Relaxed structures: Pm-3m KMgF3(110) on R-3m Ba3V2O8(01-12)

2 cells of KMgF3(110) on 1 of Ba3V2O8(01-12), with [1-10] along [2-1-10]; the film is strained by +2.9% and −0.8% in the plane and −0.6% along its normal. The learned potential PET-MAD placed the film on the substrate, for up to three pairs of terminations. DFT then relaxed up to 6 Å on each side of the interface, with the rest of the substrate held and the rest of the film rigid, and the same atoms of each slab alone.

The interface (12 Ba, 42 F, 14 K, 14 Mg, 32 O and 8 V atoms), relaxed in r2SCAN+rVV10:
122
Lattice="5.7508 0 0 0 7.8337 0 0 0 51.2" pbc="T T F"
O 5.738 6.183 6.681
Ba 2.868 5.485 7.249
O 5.718 1.034 7.489
V 5.741 7.279 7.972
O 1.462 3.849 8.781
O 4.288 3.852 8.785
O 1.448 7.022 8.919
O 4.303 7.007 8.941
Ba 2.883 1.533 9.011
V 0 3.64 9.658
O 0.001 2.114 10.417
Ba 2.877 5.387 10.766
O 0 4.824 10.905
O 2.874 0.279 11.337
Ba 0.001 7.557 11.495
O 2.877 3.012 11.834
V 2.875 1.482 12.56
O 1.476 5.928 13.254
O 4.274 5.928 13.254
Ba 0 3.612 13.396
O 1.476 1.297 13.539
O 4.274 1.297 13.539
V 2.875 5.742 14.232
O 2.875 4.199 14.955
Ba 0 7.494 15.245
O 2.875 6.955 15.449
O 0 2.38 15.855
Ba 2.875 1.841 16.058
O 0 5.136 16.349
V 0 3.593 17.071
O 1.399 0.205 17.765
O 4.352 0.205 17.765
Ba 2.875 5.723 17.907
O 1.399 3.407 18.049
O 4.352 3.407 18.049
V 0 0.019 18.743
O 5.715 6.281 19.372
Ba 2.891 1.752 19.795
O 0.005 1.191 20.013
O 2.852 4.445 20.338
Ba 0.002 3.951 20.482
O 2.691 7.183 20.672
V 2.831 5.709 21.5
O 4.323 5.612 22.335
O 4.216 2.2 22.405
O 1.433 5.471 22.447
Ba 0.119 7.817 22.498
O 1.469 2.401 22.589
V 2.875 1.911 23.456
O 2.705 0.276 23.753
Ba 5.541 4.051 23.93
O 3.212 2.728 24.969
F 0.119 6.333 25.251
F 0.27 2.103 25.44
K 1.732 0.338 26.391
Mg 4.493 2.283 26.583
F 4.67 4.331 26.63
F 4.37 0.332 26.741
K 1.733 4.18 26.701
Mg 4.71 6.286 26.763
F 3.117 6.144 27.924
F 3.088 2.372 27.989
F 0.192 2.314 28.1
F 0.318 6.263 28.095
F 1.776 0.351 29.424
K 4.596 0.394 29.443
Mg 1.699 2.301 29.416
K 4.607 4.242 29.439
F 1.714 4.272 29.446
Mg 1.754 6.235 29.435
F 0.303 2.3 30.847
F 3.173 2.317 30.81
F 0.317 6.239 30.84
F 3.205 6.224 30.791
K 1.734 0.353 32.219
F 4.61 0.353 32.219
Mg 4.61 2.312 32.219
K 1.734 4.27 32.219
F 4.61 4.27 32.219
Mg 4.61 6.229 32.219
F 0.296 2.312 33.606
F 3.172 2.312 33.606
F 0.296 6.229 33.606
F 3.172 6.229 33.606
F 1.734 0.353 34.994
K 4.61 0.353 34.994
Mg 1.734 2.312 34.994
F 1.734 4.27 34.994
K 4.61 4.27 34.994
Mg 1.734 6.229 34.994
F 0.296 2.312 36.382
F 3.172 2.312 36.382
F 0.296 6.229 36.382
F 3.172 6.229 36.382
K 1.734 0.353 37.77
F 4.61 0.353 37.77
Mg 4.61 2.312 37.77
K 1.734 4.27 37.77
F 4.61 4.27 37.77
Mg 4.61 6.229 37.77
F 0.296 2.312 39.157
F 3.172 2.312 39.157
F 0.296 6.229 39.157
F 3.172 6.229 39.157
K 4.566 0.352 40.535
K 4.566 4.269 40.535
F 1.746 0.354 40.561
Mg 1.726 2.312 40.566
F 1.746 4.27 40.561
Mg 1.726 6.229 40.566
F 0.202 2.312 41.823
F 0.202 6.229 41.823
F 3.064 2.313 42.081
F 3.064 6.23 42.081
Mg 4.676 2.313 43.267
Mg 4.676 6.23 43.267
F 4.358 0.355 43.394
F 4.358 4.272 43.394
K 1.603 0.357 43.52
K 1.603 4.274 43.52
F 0.311 2.314 44.526
F 0.311 6.231 44.526

The strained slab of Pm-3m KMgF3(110) alone (42 F, 14 K and 14 Mg atoms), relaxed in r2SCAN+rVV10:
70
Lattice="5.7508 0 0 0 7.8337 0 0 0 33.6" pbc="T T F"
F 0.313 2.313 7.279
F 0.312 6.228 7.278
K 1.605 0.353 8.245
K 1.602 4.272 8.255
F 4.372 0.354 8.411
F 4.372 4.27 8.415
Mg 4.674 2.312 8.525
Mg 4.674 6.229 8.525
F 3.048 2.312 9.689
F 3.048 6.229 9.688
F 0.18 2.311 9.985
F 0.18 6.229 9.985
F 1.742 0.353 11.225
Mg 1.722 2.312 11.217
F 1.741 4.27 11.223
Mg 1.722 6.229 11.217
K 4.568 0.355 11.257
K 4.567 4.27 11.258
F 3.195 2.312 12.587
F 3.196 6.228 12.587
F 0.324 2.312 12.667
F 0.324 6.229 12.667
K 1.733 0.353 14.023
F 4.608 0.353 14.023
Mg 4.608 2.312 14.023
K 1.733 4.27 14.023
F 4.608 4.27 14.023
Mg 4.608 6.229 14.023
F 0.295 2.312 15.411
F 3.17 2.312 15.411
F 0.295 6.229 15.411
F 3.17 6.229 15.411
F 1.733 0.353 16.798
K 4.608 0.353 16.798
Mg 1.733 2.312 16.798
F 1.733 4.27 16.798
K 4.608 4.27 16.798
Mg 1.733 6.229 16.798
F 0.295 2.312 18.186
F 3.17 2.312 18.186
F 0.295 6.229 18.186
F 3.17 6.229 18.186
K 1.733 0.353 19.574
F 4.608 0.353 19.574
Mg 4.608 2.312 19.574
K 1.733 4.27 19.574
F 4.608 4.27 19.574
Mg 4.608 6.229 19.574
F 0.295 2.312 20.962
F 3.17 2.312 20.962
F 0.295 6.229 20.962
F 3.17 6.229 20.962
K 4.564 0.352 22.34
K 4.564 4.269 22.34
F 1.745 0.353 22.366
Mg 1.724 2.312 22.37
F 1.745 4.27 22.366
Mg 1.724 6.229 22.37
F 0.2 2.312 23.628
F 0.2 6.229 23.628
F 3.063 2.313 23.885
F 3.063 6.23 23.885
Mg 4.675 2.313 25.071
Mg 4.675 6.23 25.071
F 4.356 0.355 25.199
F 4.356 4.272 25.199
K 1.601 0.357 25.324
K 1.601 4.274 25.324
F 0.309 2.314 26.33
F 0.309 6.231 26.33
